Relaxed crystal structures

La3BiFe4O12 (Pm), relaxed in r2SCAN+U:
{"group": "Pm", "cell": {"a": 5.607, "b": 7.869, "c": 5.524, "beta": 90.28}, "sites": [["Bi", "1a", 0.033, 0, 0.993], ["La", "1a", 0.5235, 0, 0.5083], ["La", "1b", 0.9503, 0.5, 0.0063], ["La", "1b", 0.4484, 0.5, 0.4907], ["Fe", "2c", -0.0138, 0.2494, 0.4977], ["Fe", "2c", 0.4874, 0.2493, 0.0002], ["O", "1a", 0.458, 0, 0.0745], ["O", "1a", 0.9683, 0, 0.4058], ["O", "1b", 0.5078, 0.5, 0.9227], ["O", "1b", -0.0014, 0.5, 0.5739], ["O", "2c", 0.277, 0.2123, 0.7077], ["O", "2c", 0.7788, 0.2038, 0.7904], ["O", "2c", 0.6959, 0.2904, 0.2896], ["O", "2c", 0.199, 0.2923, 0.2112]]}

LaAc3Fe4O12 (Pm), relaxed in r2SCAN+U:
{"group": "Pm", "cell": {"a": 5.617, "b": 7.939, "c": 5.646, "beta": 89.84}, "sites": [["La", "1a", 0.022, 0, 0.996], ["Ac", "1a", 0.514, 0, 0.5017], ["Ac", "1b", 0.9924, 0.5, 0.0008], ["Ac", "1b", 0.4911, 0.5, 0.4933], ["Fe", "2c", 0.0028, 0.2481, 0.4982], ["Fe", "2c", 0.5038, 0.248, -0.0006], ["O", "1a", 0.476, 0, 0.0537], ["O", "1a", 1.0107, 0, 0.4278], ["O", "1b", 0.5188, 0.5, 0.9425], ["O", "1b", -0.0067, 0.5, 0.553], ["O", "2c", 0.2667, 0.2237, 0.7355], ["O", "2c", 0.7746, 0.2084, 0.7704], ["O", "2c", 0.7347, 0.273, 0.267], ["O", "2c", 0.2381, 0.2843, 0.2349]]}

LaAc3Fe4O12 (Pm), relaxed in PBE+U:
{"group": "Pm", "cell": {"a": 5.675, "b": 8.016, "c": 5.679, "beta": 90.05}, "sites": [["La", "1a", 0.024, 0, 0.996], ["Ac", "1a", 0.5154, 0, 0.506], ["Ac", "1b", 0.9723, 0.5, 0.0053], ["Ac", "1b", 0.4701, 0.5, 0.4951], ["Fe", "2c", -0.0067, 0.2479, 0.5005], ["Fe", "2c", 0.4943, 0.248, 0.0024], ["O", "1a", 0.4661, 0, 0.0631], ["O", "1a", -0.0094, 0, 0.4232], ["O", "1b", 0.5092, 0.5, 0.9389], ["O", "1b", -0.0059, 0.5, 0.5622], ["O", "2c", 0.2668, 0.2175, 0.7288], ["O", "2c", 0.7747, 0.2066, 0.7823], ["O", "2c", 0.7151, 0.2797, 0.2795], ["O", "2c", 0.2186, 0.2855, 0.228]]}

Ba3Fe4CrO12 (C2), relaxed in r2SCAN+U:
{"group": "C2", "cell": {"a": 9.526, "b": 5.401, "c": 13.273, "beta": 106.87}, "sites": [["Ba", "2a", 0, 0, 0], ["Ba", "4c", 0.1382, 0.0179, 0.3334], ["Cr", "2b", 0, 0.5272, 0.5], ["Fe", "4c", 0.8901, 0.5077, 0.1461], ["Fe", "4c", 0.22, 0.506, 0.1437], ["O", "4c", 0.8426, 0.5293, 0.0011], ["O", "4c", 0.2309, 0.1676, 0.1741], ["O", "4c", 0.8995, 0.1741, 0.1862], ["O", "4c", 0.0756, 0.6549, 0.1935], ["O", "4c", 0.4388, 0.2003, 0.3952], ["O", "4c", 0.1378, 0.3539, 0.4903]]}

Ba3Fe4MoO12 (C2), relaxed in r2SCAN+U:
{"group": "C2", "cell": {"a": 9.529, "b": 5.415, "c": 13.517, "beta": 106.51}, "sites": [["Ba", "2a", 0, 0, 0], ["Ba", "4c", 0.1337, 0.0144, 0.3261], ["Mo", "2b", 0, 0.51, 0.5], ["Fe", "4c", 0.8878, 0.5083, 0.1435], ["Fe", "4c", 0.2184, 0.506, 0.1407], ["O", "4c", 0.8411, 0.5277, 0.0013], ["O", "4c", 0.2284, 0.1686, 0.1706], ["O", "4c", 0.8968, 0.176, 0.184], ["O", "4c", 0.0727, 0.6564, 0.188], ["O", "4c", 0.4413, 0.1932, 0.3877], ["O", "4c", 0.1507, 0.3223, 0.4959]]}

Ra3Fe4CrO12 (C2), relaxed in r2SCAN+U:
{"group": "C2", "cell": {"a": 9.551, "b": 5.501, "c": 13.609, "beta": 106.13}, "sites": [["Ra", "2a", 0, 0, 0], ["Ra", "4c", 0.1355, 0.0055, 0.3316], ["Cr", "2b", 0, 0.5075, 0.5], ["Fe", "4c", 0.8876, 0.5018, 0.1427], ["Fe", "4c", 0.2196, 0.5011, 0.1404], ["O", "4c", 0.8366, 0.5084, 0.001], ["O", "4c", 0.2364, 0.1716, 0.1749], ["O", "4c", 0.8943, 0.176, 0.1844], ["O", "4c", 0.0714, 0.6487, 0.185], ["O", "4c", 0.4426, 0.1768, 0.3976], ["O", "4c", 0.1381, 0.337, 0.4921]]}

La3YFe4O12 (Pm), relaxed in r2SCAN+U:
{"group": "Pm", "cell": {"a": 5.601, "b": 7.819, "c": 5.492, "beta": 90.28}, "sites": [["Y", "1a", 0.055, 0, 0.987], ["La", "1a", 0.5374, 0, 0.5102], ["La", "1b", 0.9617, 0.5, 0.0095], ["La", "1b", 0.4544, 0.5, 0.4914], ["Fe", "2c", -0.0038, 0.2457, 0.4999], ["Fe", "2c", 0.5006, 0.2469, 0.0036], ["O", "1a", 0.4587, 0, 0.0809], ["O", "1a", 0.978, 0, 0.3936], ["O", "1b", 0.5188, 0.5, 0.9232], ["O", "1b", 0.01, 0.5, 0.5778], ["O", "2c", 0.2803, 0.2034, 0.7188], ["O", "2c", 0.796, 0.1949, 0.8011], ["O", "2c", 0.7027, 0.2901, 0.2973], ["O", "2c", 0.2081, 0.2909, 0.2137]]}

Ra3Fe4CrO12 (C2), relaxed in PBE+U:
{"group": "C2", "cell": {"a": 9.626, "b": 5.544, "c": 13.738, "beta": 106.36}, "sites": [["Ra", "2a", 0, 0, 0], ["Ra", "4c", 0.1362, 0.006, 0.331], ["Cr", "2b", 0, 0.5063, 0.5], ["Fe", "4c", 0.8882, 0.5023, 0.1423], ["Fe", "4c", 0.2201, 0.5016, 0.1403], ["O", "4c", 0.8371, 0.5101, 0.0009], ["O", "4c", 0.2368, 0.1717, 0.1747], ["O", "4c", 0.8954, 0.1762, 0.1842], ["O", "4c", 0.0725, 0.6493, 0.1854], ["O", "4c", 0.4434, 0.1762, 0.3977], ["O", "4c", 0.1384, 0.3353, 0.4927]]}

SrLa3Fe4O12 (Pm), relaxed in r2SCAN+U:
{"group": "Pm", "cell": {"a": 5.521, "b": 7.851, "c": 5.54, "beta": 89.4}, "sites": [["Sr", "1a", 0.012, 0, 0.997], ["La", "1a", 0.5172, 0, 0.5083], ["La", "1b", 0.972, 0.5, 0.0095], ["La", "1b", 0.4736, 0.5, 0.5033], ["Fe", "2c", -0.005, 0.2476, 0.5043], ["Fe", "2c", 0.4929, 0.248, 0.003], ["O", "1a", 0.495, 0, 0.0737], ["O", "1a", 0.9742, 0, 0.4462], ["O", "1b", 0.4933, 0.5, 0.9385], ["O", "1b", 0.0115, 0.5, 0.5734], ["O", "2c", 0.2756, 0.2156, 0.7224], ["O", "2c", 0.7645, 0.2244, 0.7729], ["O", "2c", 0.7214, 0.2926, 0.2755], ["O", "2c", 0.221, 0.2862, 0.2307]]}
